Relaxed structures from a DFT study of Ti on Cu's site at the top of the slip by 1/6[11-2] on (111) in Cu (Fm-3m)

They can include metastable forms and reference structures, such as a clean host or a free molecule. Learned potentials proposed many of the starting structures, and made any amorphous part.

A guest at one site (Cu131Ti), relaxed in r2SCAN with the slip held:
132
Lattice="7.5852 -4.3793 0 0 8.7586 0 -0.5942 -0.343 22.775" pbc="T T T"
Cu 6.322 -3.648 0.991
Cu 2.528 -1.457 0.988
Cu 5.056 -1.459 0.992
Cu 1.264 0.73 0.993
Cu 3.793 0.729 0.992
Cu 6.32 0.731 0.992
Cu 0.002 2.918 0.988
Cu 2.527 2.92 0.992
Cu 5.055 2.918 0.988
Cu 1.264 5.108 0.992
Cu 3.793 5.108 0.992
Cu 0.002 7.299 0.991
Cu 6.327 -0.733 3.046
Cu 2.529 1.46 3.049
Cu 6.315 3.646 3.046
Cu 2.529 5.846 3.046
Cu 5.057 -2.92 3.054
Cu 1.264 -0.73 3.055
Cu 3.793 -0.731 3.055
Cu -0.001 1.459 3.055
Cu 5.057 1.459 3.054
Cu 3.792 3.65 3.054
Cu 1.264 3.65 3.055
Cu 0 5.839 3.054
Cu 3.793 -2.184 5.12
Cu 6.325 -2.19 5.121
Cu -0.012 -0.007 5.103
Cu 2.528 0 5.11
Cu 5.069 -0.008 5.103
Cu 1.264 2.189 5.11
Cu 3.792 2.189 5.111
Cu 6.316 2.186 5.118
Cu 0.005 4.377 5.12
Cu 2.528 4.394 5.103
Cu 5.052 4.377 5.118
Cu 1.266 6.573 5.121
Cu 6.309 -3.659 7.176
Cu 5.069 -1.462 7.184
Cu 2.53 -1.443 7.193
Cu 1.248 0.721 7.161
Cu 3.809 0.718 7.16
Cu 6.333 0.719 7.178
Cu 0.015 2.913 7.193
Cu 2.526 2.939 7.16
Cu 5.043 2.912 7.188
Cu 1.268 5.121 7.184
Cu 3.789 5.125 7.178
Cu -0.014 7.293 7.176
Cu 1.233 -0.766 9.248
Cu -0.047 1.451 9.248
Cu 5.104 1.454 9.246
Cu 3.812 3.693 9.246
Cu 5.053 -2.915 9.255
Cu 3.812 -0.751 9.273
Cu 6.324 -0.733 9.257
Ti 2.536 1.464 9.298
Cu 6.315 3.646 9.253
Cu 1.256 3.676 9.273
Cu 0.002 5.833 9.255
Cu 2.527 5.843 9.257
Cu 4.474 -1.82 11.395
Cu 7 -1.797 11.386
Cu 0.686 0.396 11.37
Cu 5.723 0.382 11.386
Cu 4.438 2.562 11.364
Cu 6.989 2.58 11.379
Cu 0.661 4.785 11.395
Cu 3.193 4.766 11.386
Cu 5.729 4.763 11.379
Cu 1.943 6.961 11.386
Cu 3.216 0.353 11.453
Cu 1.913 2.609 11.453
Cu 6.992 -3.262 13.45
Cu 5.727 3.307 13.44
Cu 0.671 7.686 13.45
Cu 3.201 -1.094 13.485
Cu 5.726 -1.07 13.454
Cu 1.932 1.116 13.47
Cu 4.468 1.121 13.468
Cu 6.989 1.123 13.451
Cu 0.653 3.319 13.485
Cu 3.204 3.309 13.468
Cu 1.936 5.494 13.454
Cu 4.467 5.491 13.451
Cu 5.726 -2.531 15.518
Cu 1.933 -0.345 15.521
Cu 4.462 -0.342 15.522
Cu 6.983 -0.336 15.529
Cu 0.668 1.846 15.521
Cu 3.198 1.846 15.525
Cu 5.73 1.851 15.516
Cu 1.934 4.035 15.522
Cu 4.468 4.036 15.516
Cu 6.992 4.037 15.514
Cu 0.672 6.225 15.518
Cu 3.201 6.216 15.529
Cu 4.462 -1.802 17.583
Cu 6.991 -1.803 17.58
Cu 0.669 0.386 17.581
Cu 3.198 0.386 17.583
Cu 5.724 0.391 17.585
Cu 1.933 2.577 17.583
Cu 4.463 2.577 17.579
Cu 6.992 2.576 17.579
Cu 0.671 4.765 17.583
Cu 3.2 4.762 17.585
Cu 5.727 4.767 17.579
Cu 1.934 6.956 17.58
Cu 6.99 -3.262 19.642
Cu 3.197 -1.073 19.646
Cu 5.727 -1.072 19.642
Cu 1.934 1.117 19.641
Cu 4.462 1.119 19.646
Cu 6.992 1.117 19.642
Cu 0.669 3.305 19.646
Cu 3.2 3.305 19.646
Cu 5.727 3.306 19.642
Cu 1.935 5.496 19.642
Cu 4.463 5.497 19.642
Cu 0.67 7.685 19.642
Cu 5.727 -2.532 21.705
Cu 1.933 -0.341 21.704
Cu 4.462 -0.343 21.703
Cu 6.991 -0.342 21.706
Cu 0.671 1.845 21.704
Cu 3.196 1.845 21.706
Cu 5.728 1.847 21.705
Cu 1.934 4.035 21.703
Cu 4.463 4.037 21.705
Cu 6.992 4.037 21.703
Cu 0.671 6.225 21.705
Cu 3.199 6.225 21.706

A guest at one site (Cu131Ti), relaxed in r2SCAN with the slip held:
132
Lattice="7.5852 -4.3793 0 0 8.7586 0 -0.5942 -0.343 22.775" pbc="T T T"
Cu 6.32 -3.65 0.99
Cu 2.529 -1.461 0.99
Cu 5.063 -1.463 0.981
Cu 1.265 0.73 0.984
Cu 3.793 0.729 0.989
Cu 6.321 0.73 0.988
Cu 0 2.921 0.99
Cu 2.528 2.92 0.989
Cu 5.05 2.916 0.98
Cu 1.264 5.117 0.981
Cu 3.792 5.109 0.988
Cu -0.001 7.299 0.99
Cu 1.264 -0.729 3.044
Cu 3.807 -0.738 3.036
Cu 0 1.46 3.044
Cu 2.528 1.46 3.045
Cu 6.307 3.641 3.036
Cu 1.264 3.666 3.036
Cu 5.06 -2.922 3.055
Cu 6.325 -0.732 3.055
Cu 5.053 1.457 3.054
Cu 3.788 3.648 3.054
Cu 0 5.843 3.055
Cu 2.529 5.844 3.055
Cu 3.804 -2.193 5.117
Cu 6.332 -2.197 5.125
Cu -0.02 -0.011 5.09
Cu 2.549 -0.012 5.09
Cu 5.067 -0.007 5.117
Cu 1.264 2.213 5.09
Cu 3.781 2.183 5.124
Cu 6.309 2.185 5.117
Cu 0.002 4.391 5.117
Cu 2.527 4.392 5.117
Cu 5.047 4.371 5.117
Cu 1.264 6.582 5.125
Cu 6.285 -3.65 7.192
Cu 2.545 -1.491 7.194
Cu 5.056 -1.459 7.192
Ti 1.265 0.73 7.203
Cu 3.83 0.73 7.192
Cu 6.322 0.728 7.189
Cu 5.057 2.92 7.189
Cu -0.019 2.95 7.194
Cu 2.547 2.951 7.192
Cu 1.265 5.108 7.192
Cu 3.792 5.111 7.189
Cu -0.019 7.268 7.192
Cu 5.044 -2.912 9.264
Cu 1.259 -0.756 9.303
Cu 3.778 -0.722 9.263
Cu 6.309 -0.729 9.27
Cu -0.025 1.468 9.303
Cu 2.563 1.48 9.301
Cu 5.073 1.467 9.262
Cu 1.264 3.633 9.263
Cu 3.807 3.66 9.262
Cu 6.331 3.655 9.259
Cu 0 5.825 9.264
Cu 2.523 5.828 9.27
Cu 4.465 -1.801 11.384
Cu 6.982 -1.788 11.413
Cu 0.671 0.387 11.399
Cu 3.198 0.379 11.404
Cu 5.725 0.391 11.387
Cu 1.927 2.58 11.404
Cu 4.46 2.575 11.383
Cu 6.993 2.576 11.386
Cu 0.673 4.767 11.384
Cu 3.201 4.762 11.387
Cu 5.728 4.768 11.386
Cu 1.942 6.941 11.413
Cu 6.991 -3.263 13.455
Cu 3.201 -1.076 13.459
Cu 5.721 -1.067 13.463
Cu 1.934 1.117 13.46
Cu 4.464 1.118 13.453
Cu 6.991 1.116 13.454
Cu 0.668 3.31 13.459
Cu 3.201 3.306 13.453
Cu 5.727 3.306 13.451
Cu 1.936 5.488 13.463
Cu 4.462 5.496 13.454
Cu 0.67 7.686 13.455
Cu 5.727 -2.533 15.514
Cu 1.934 -0.343 15.517
Cu 4.461 -0.34 15.52
Cu 6.991 -0.344 15.52
Cu 0.67 1.847 15.517
Cu 3.2 1.847 15.515
Cu 5.727 1.847 15.515
Cu 1.936 4.033 15.52
Cu 4.463 4.037 15.515
Cu 6.99 4.036 15.515
Cu 0.67 6.226 15.514
Cu 3.198 6.226 15.52
Cu 4.464 -1.802 17.577
Cu 6.99 -1.804 17.58
Cu 0.67 0.387 17.574
Cu 3.197 0.389 17.58
Cu 5.727 0.387 17.578
Cu 1.935 2.575 17.58
Cu 4.463 2.577 17.578
Cu 6.991 2.576 17.577
Cu 0.671 4.767 17.577
Cu 3.199 4.766 17.578
Cu 5.726 4.767 17.577
Cu 1.933 6.955 17.58
Cu 6.993 -3.264 19.638
Cu 3.198 -1.073 19.637
Cu 5.726 -1.072 19.641
Cu 1.931 1.115 19.64
Cu 4.463 1.117 19.64
Cu 6.992 1.116 19.639
Cu 0.67 3.306 19.637
Cu 3.199 3.307 19.64
Cu 5.728 3.307 19.637
Cu 1.934 5.495 19.641
Cu 4.462 5.497 19.639
Cu 0.669 7.688 19.638
Cu 5.729 -2.534 21.697
Cu 1.935 -0.344 21.702
Cu 4.461 -0.342 21.701
Cu 6.991 -0.344 21.701
Cu 0.669 1.847 21.702
Cu 3.196 1.845 21.698
Cu 5.728 1.847 21.701
Cu 1.934 4.035 21.701
Cu 4.464 4.037 21.701
Cu 6.99 4.036 21.702
Cu 0.67 6.229 21.697
Cu 3.198 6.227 21.701

A guest at one site (Cu131Ti), relaxed in r2SCAN with the slip held:
132
Lattice="7.5852 -4.3793 0 0 8.7586 0 -0.5942 -0.343 22.775" pbc="T T T"
Cu 6.321 -3.649 0.978
Cu 2.543 -1.468 0.97
Cu 5.061 -1.462 0.99
Cu 1.264 0.73 0.979
Cu 3.789 0.727 0.99
Cu 6.32 0.734 0.99
Cu 0 2.937 0.97
Cu 2.524 2.918 0.99
Cu 5.042 2.911 0.971
Cu 1.265 5.114 0.99
Cu 3.796 5.106 0.99
Cu 0 7.299 0.978
Cu 1.286 -0.743 3.022
Cu -0.001 1.485 3.022
Cu 6.3 3.638 3.022
Cu 5.068 -2.926 3.059
Cu 3.802 -0.737 3.053
Cu 6.323 -0.717 3.052
Cu 2.517 1.453 3.06
Cu 5.045 1.455 3.052
Cu 3.783 3.641 3.052
Cu 1.263 3.662 3.053
Cu 2.54 5.834 3.052
Cu 0 5.852 3.059
Cu 3.793 -2.19 5.127
Cu 6.303 -2.158 5.128
Ti 0 0 5.128
Cu 2.564 0 5.128
Cu 5.057 0 5.127
Cu 1.282 2.221 5.128
Cu 3.793 2.19 5.127
Cu 6.303 2.158 5.128
Cu 0 4.379 5.127
Cu 2.528 4.379 5.127
Cu 5.02 4.38 5.128
Cu 1.283 6.537 5.128
Cu 6.299 -3.636 7.232
Cu 2.517 -1.453 7.195
Cu 5.045 -1.456 7.202
Cu 1.285 0.742 7.233
Cu 3.803 0.738 7.201
Cu 6.323 0.717 7.201
Cu 0 2.906 7.195
Cu 2.54 2.924 7.201
Cu 5.069 2.926 7.195
Cu 1.262 5.097 7.202
Cu 3.782 5.117 7.201
Cu 0 7.274 7.232
Cu 5.041 -2.913 9.287
Cu 1.264 -0.729 9.278
Cu 3.789 -0.728 9.266
Cu 6.319 -0.736 9.264
Cu 0.001 1.46 9.278
Cu 2.547 1.47 9.284
Cu 5.062 1.461 9.264
Cu 1.264 3.646 9.266
Cu 3.797 3.653 9.264
Cu 6.322 3.65 9.277
Cu -0.002 5.822 9.287
Cu 2.522 5.84 9.264
Cu 4.459 -1.796 11.398
Cu 6.987 -1.801 11.388
Cu 0.671 0.387 11.394
Cu 3.199 0.384 11.39
Cu 5.728 0.388 11.386
Cu 1.932 2.579 11.39
Cu 4.461 2.575 11.387
Cu 6.992 2.577 11.39
Cu 0.674 4.76 11.398
Cu 3.2 4.767 11.386
Cu 5.728 4.767 11.39
Cu 1.934 6.952 11.388
Cu 6.991 1.118 13.449
Cu 4.464 5.496 13.449
Cu 6.991 -3.262 13.452
Cu 3.196 -1.071 13.456
Cu 5.727 -1.073 13.455
Cu 1.935 1.117 13.451
Cu 4.463 1.116 13.451
Cu 0.67 3.303 13.456
Cu 3.198 3.307 13.451
Cu 5.726 3.306 13.451
Cu 1.934 5.496 13.455
Cu 0.671 7.685 13.452
Cu 5.726 -2.534 15.514
Cu 1.933 -0.341 15.515
Cu 4.463 -0.343 15.513
Cu 6.992 -0.343 15.512
Cu 0.671 1.845 15.515
Cu 3.199 1.847 15.513
Cu 5.727 1.846 15.512
Cu 1.934 4.037 15.513
Cu 4.462 4.037 15.512
Cu 6.991 4.036 15.509
Cu 0.668 6.226 15.514
Cu 3.199 6.226 15.512
Cu 4.462 -1.802 17.575
Cu 6.991 -1.803 17.571
Cu 0.667 0.385 17.575
Cu 3.199 0.387 17.575
Cu 5.727 0.386 17.574
Cu 1.935 2.577 17.575
Cu 4.464 2.577 17.572
Cu 6.99 2.579 17.573
Cu 0.67 4.765 17.575
Cu 3.198 4.767 17.574
Cu 5.728 4.764 17.573
Cu 1.934 6.956 17.571
Cu 6.99 -3.262 19.636
Cu 3.197 -1.072 19.636
Cu 5.727 -1.074 19.636
Cu 1.932 1.115 19.632
Cu 4.464 1.117 19.635
Cu 6.991 1.12 19.632
Cu 0.67 3.305 19.636
Cu 3.2 3.307 19.635
Cu 5.726 3.306 19.637
Cu 1.934 5.497 19.636
Cu 4.465 5.495 19.632
Cu 0.67 7.685 19.636
Cu 5.727 -2.531 21.699
Cu 1.935 -0.344 21.699
Cu 4.462 -0.343 21.698
Cu 6.991 -0.335 21.69
Cu 0.669 1.847 21.699
Cu 3.192 1.843 21.69
Cu 5.726 1.846 21.699
Cu 1.934 4.036 21.698
Cu 4.462 4.035 21.699
Cu 6.992 4.037 21.693
Cu 0.671 6.225 21.699
Cu 3.205 6.222 21.69

A guest at one site (Cu131Ti), relaxed in r2SCAN with the slip held:
132
Lattice="7.5852 -4.3793 0 0 8.7586 0 -0.5942 -0.343 22.775" pbc="T T T"
Cu 6.285 -3.649 0.997
Cu 2.547 -1.492 0.997
Cu 5.057 -1.46 0.997
Ti 1.265 0.73 0.997
Cu 3.829 0.73 0.997
Cu 6.321 0.73 0.997
Cu 5.057 2.92 0.997
Cu -0.018 2.951 0.997
Cu 2.546 2.951 0.997
Cu 1.264 5.109 0.997
Cu 3.793 5.109 0.997
Cu -0.018 7.268 0.997
Cu 5.047 -2.912 3.072
Cu 1.265 -0.754 3.102
Cu 3.781 -0.723 3.065
Cu 6.309 -0.725 3.072
Cu -0.021 1.472 3.102
Cu 2.549 1.472 3.102
Cu 5.066 1.468 3.072
Cu 1.264 3.636 3.065
Cu 3.804 3.654 3.072
Cu 6.332 3.656 3.065
Cu 0.002 5.827 3.072
Cu 2.527 5.827 3.072
Cu 3.788 -2.188 5.134
Cu 0 0 5.145
Cu 2.528 0 5.147
Cu 5.053 0.003 5.135
Cu 1.264 2.19 5.147
Cu 6.325 2.191 5.135
Cu -0.001 4.375 5.134
Cu 2.529 4.375 5.135
Cu 5.06 4.382 5.135
Cu 6.306 -2.181 5.154
Cu 3.807 2.198 5.154
Cu 1.264 6.552 5.154
Cu 6.321 -3.649 7.199
Cu 2.529 -1.461 7.199
Cu 5.05 -1.456 7.208
Cu 1.263 0.729 7.205
Cu 3.793 0.731 7.2
Cu 6.321 0.73 7.201
Cu -0.001 2.921 7.199
Cu 2.529 2.92 7.2
Cu 5.063 2.923 7.209
Cu 1.264 5.101 7.208
Cu 3.793 5.109 7.201
Cu 0 7.298 7.199
Cu 5.058 -2.92 9.264
Cu 1.265 -0.731 9.262
Cu 3.79 -0.729 9.268
Cu 6.322 -0.73 9.264
Cu -0.001 1.461 9.262
Cu 2.529 1.46 9.263
Cu 5.055 1.459 9.264
Cu 1.264 3.646 9.268
Cu 3.791 3.649 9.264
Cu 6.325 3.652 9.268
Cu 0 5.841 9.264
Cu 2.528 5.84 9.264
Cu 4.463 -1.802 11.381
Cu 6.99 -1.804 11.383
Cu 0.67 0.387 11.377
Cu 3.198 0.389 11.384
Cu 5.727 0.386 11.381
Cu 1.936 2.575 11.384
Cu 4.463 2.577 11.382
Cu 6.991 2.575 11.383
Cu 0.671 4.766 11.381
Cu 3.198 4.767 11.381
Cu 5.726 4.767 11.383
Cu 1.933 6.956 11.383
Cu 6.993 -3.264 13.443
Cu 3.198 -1.073 13.442
Cu 5.726 -1.072 13.445
Cu 1.931 1.115 13.445
Cu 4.464 1.117 13.445
Cu 6.992 1.116 13.444
Cu 0.67 3.305 13.442
Cu 3.199 3.307 13.445
Cu 5.728 3.307 13.443
Cu 1.934 5.495 13.445
Cu 4.462 5.497 13.444
Cu 0.67 7.688 13.443
Cu 5.729 -2.534 15.502
Cu 1.935 -0.344 15.506
Cu 4.461 -0.343 15.505
Cu 6.991 -0.344 15.505
Cu 0.669 1.847 15.506
Cu 3.196 1.845 15.502
Cu 5.728 1.847 15.505
Cu 1.934 4.035 15.505
Cu 4.464 4.037 15.505
Cu 6.991 4.036 15.507
Cu 0.67 6.229 15.502
Cu 3.198 6.227 15.505
Cu 4.469 -1.807 17.56
Cu 6.991 -1.801 17.569
Cu 0.671 0.387 17.563
Cu 3.199 0.386 17.568
Cu 5.727 0.387 17.567
Cu 1.934 2.577 17.568
Cu 4.456 2.573 17.559
Cu 6.99 2.576 17.568
Cu 0.67 4.774 17.56
Cu 3.198 4.766 17.567
Cu 5.726 4.765 17.568
Cu 1.935 6.955 17.569
Cu 6.991 -3.263 19.622
Cu 3.213 -1.081 19.615
Cu 5.731 -1.075 19.634
Cu 1.934 1.117 19.623
Cu 4.459 1.114 19.634
Cu 6.99 1.121 19.634
Cu 0.67 3.323 19.615
Cu 3.194 3.305 19.634
Cu 5.712 3.298 19.615
Cu 1.935 5.501 19.634
Cu 4.466 5.493 19.634
Cu 0.67 7.686 19.622
Cu 5.738 -2.54 21.704
Cu 1.956 -0.356 21.667
Cu 4.472 -0.351 21.697
Cu 6.993 -0.331 21.697
Cu 3.187 1.84 21.704
Cu 5.715 1.842 21.697
Cu 0.67 1.871 21.667
Cu 1.933 4.049 21.697
Cu 4.453 4.028 21.697
Cu 6.97 4.024 21.667
Cu 0.67 6.239 21.704
Cu 3.21 6.221 21.697

A guest at one site (Cu131Ti), relaxed in r2SCAN with the slip held:
132
Lattice="7.5852 -4.3793 0 0 8.7586 0 -0.5942 -0.343 22.775" pbc="T T T"
Cu 6.333 -3.645 1.007
Cu 2.53 -1.472 1.007
Cu 5.055 -1.472 1.007
Cu 1.275 0.736 0.999
Cu 3.793 0.705 1.037
Cu 6.31 0.737 1
Cu -0.01 2.927 1.007
Cu 2.507 2.932 1.037
Cu 5.077 2.931 1.037
Cu 1.253 5.114 1.007
Cu 3.793 5.096 1
Cu 0.01 7.307 1.007
Cu 5.057 -2.924 3.07
Cu 1.268 -0.728 3.07
Cu 3.793 -0.747 3.089
Cu 6.317 -0.728 3.069
Cu 0.004 1.463 3.07
Cu 2.529 1.46 3.08
Cu 5.057 1.46 3.082
Cu 3.793 3.649 3.082
Cu 1.25 3.658 3.089
Cu 6.335 3.658 3.089
Cu -0.004 5.842 3.07
Cu 2.528 5.835 3.069
Cu 3.792 -2.197 5.143
Cu 6.321 -2.19 5.136
Cu 0.006 0.004 5.144
Cu 2.529 -0.001 5.135
Cu 5.057 -0.002 5.135
Cu 1.264 2.19 5.135
Cu 3.792 2.189 5.141
Cu 6.322 2.19 5.135
Cu -0.007 4.383 5.143
Cu 2.527 4.38 5.135
Cu 5.058 4.38 5.135
Cu 1.264 6.569 5.136
Cu 6.32 -3.65 7.198
Cu 2.529 -1.458 7.197
Cu 5.056 -1.459 7.197
Cu 1.267 0.731 7.201
Cu 3.793 0.729 7.197
Cu 6.318 0.731 7.201
Cu 0.002 2.919 7.197
Cu 2.528 2.92 7.197
Cu 5.057 2.92 7.196
Cu 1.265 5.108 7.197
Cu 3.793 5.106 7.201
Cu -0.001 7.298 7.198
Cu 5.056 -2.919 9.26
Cu 1.264 -0.731 9.26
Cu 3.793 -0.73 9.263
Cu 6.322 -0.731 9.258
Cu -0.001 1.46 9.26
Cu 2.531 1.461 9.26
Cu 5.055 1.461 9.261
Cu 1.265 3.65 9.263
Cu 3.793 3.648 9.261
Cu 6.32 3.649 9.262
Cu 0 5.838 9.26
Cu 2.528 5.84 9.258
Cu 4.463 -1.804 11.38
Cu 6.991 -1.802 11.378
Cu 0.671 0.387 11.376
Cu 3.198 0.389 11.377
Cu 5.726 0.387 11.375
Cu 1.936 2.575 11.377
Cu 4.46 2.575 11.378
Cu 6.992 2.576 11.379
Cu 0.669 4.767 11.38
Cu 3.198 4.766 11.375
Cu 5.727 4.767 11.379
Cu 1.935 6.955 11.378
Cu 6.992 -3.262 13.44
Cu 3.198 -1.07 13.437
Cu 5.726 -1.072 13.441
Cu 1.934 1.116 13.442
Cu 4.463 1.116 13.441
Cu 6.989 1.117 13.441
Cu 0.673 3.305 13.437
Cu 3.198 3.307 13.441
Cu 5.724 3.305 13.437
Cu 1.935 5.495 13.441
Cu 4.462 5.494 13.441
Cu 0.671 7.686 13.44
Cu 5.727 -2.533 15.502
Cu 1.933 -0.343 15.503
Cu 4.464 -0.344 15.503
Cu 6.998 -0.347 15.495
Cu 0.669 1.846 15.503
Cu 3.199 1.847 15.497
Cu 5.727 1.846 15.503
Cu 1.934 4.038 15.503
Cu 4.462 4.037 15.503
Cu 6.985 4.033 15.494
Cu 0.67 6.226 15.502
Cu 3.199 6.234 15.495
Cu 0.656 0.379 17.55
Cu 5.741 0.378 17.549
Cu 3.198 4.783 17.549
Cu 4.463 -1.798 17.569
Cu 6.994 -1.806 17.569
Cu 3.198 0.387 17.557
Cu 1.934 2.576 17.557
Cu 4.462 2.576 17.558
Cu 6.987 2.574 17.568
Cu 0.674 4.764 17.569
Cu 5.723 4.764 17.568
Cu 1.934 6.96 17.569
Cu 6.981 -3.271 19.631
Cu 3.198 -1.06 19.638
Cu 5.738 -1.078 19.631
Cu 1.914 1.105 19.601
Cu 4.484 1.104 19.601
Cu 7.001 1.109 19.632
Cu 0.681 3.3 19.638
Cu 3.198 3.331 19.601
Cu 5.716 3.3 19.639
Cu 1.936 5.508 19.631
Cu 4.461 5.508 19.632
Cu 0.658 7.681 19.631
Cu 5.727 -2.533 21.707
Cu 1.916 -0.374 21.707
Cu 4.481 -0.375 21.707
Cu 6.991 -0.343 21.707
Cu 0.634 1.847 21.707
Ti 3.198 1.847 21.707
Cu 5.763 1.847 21.707
Cu 6.991 4.036 21.707
Cu 1.916 4.068 21.707
Cu 4.481 4.068 21.707
Cu 0.67 6.226 21.707
Cu 3.198 6.226 21.707
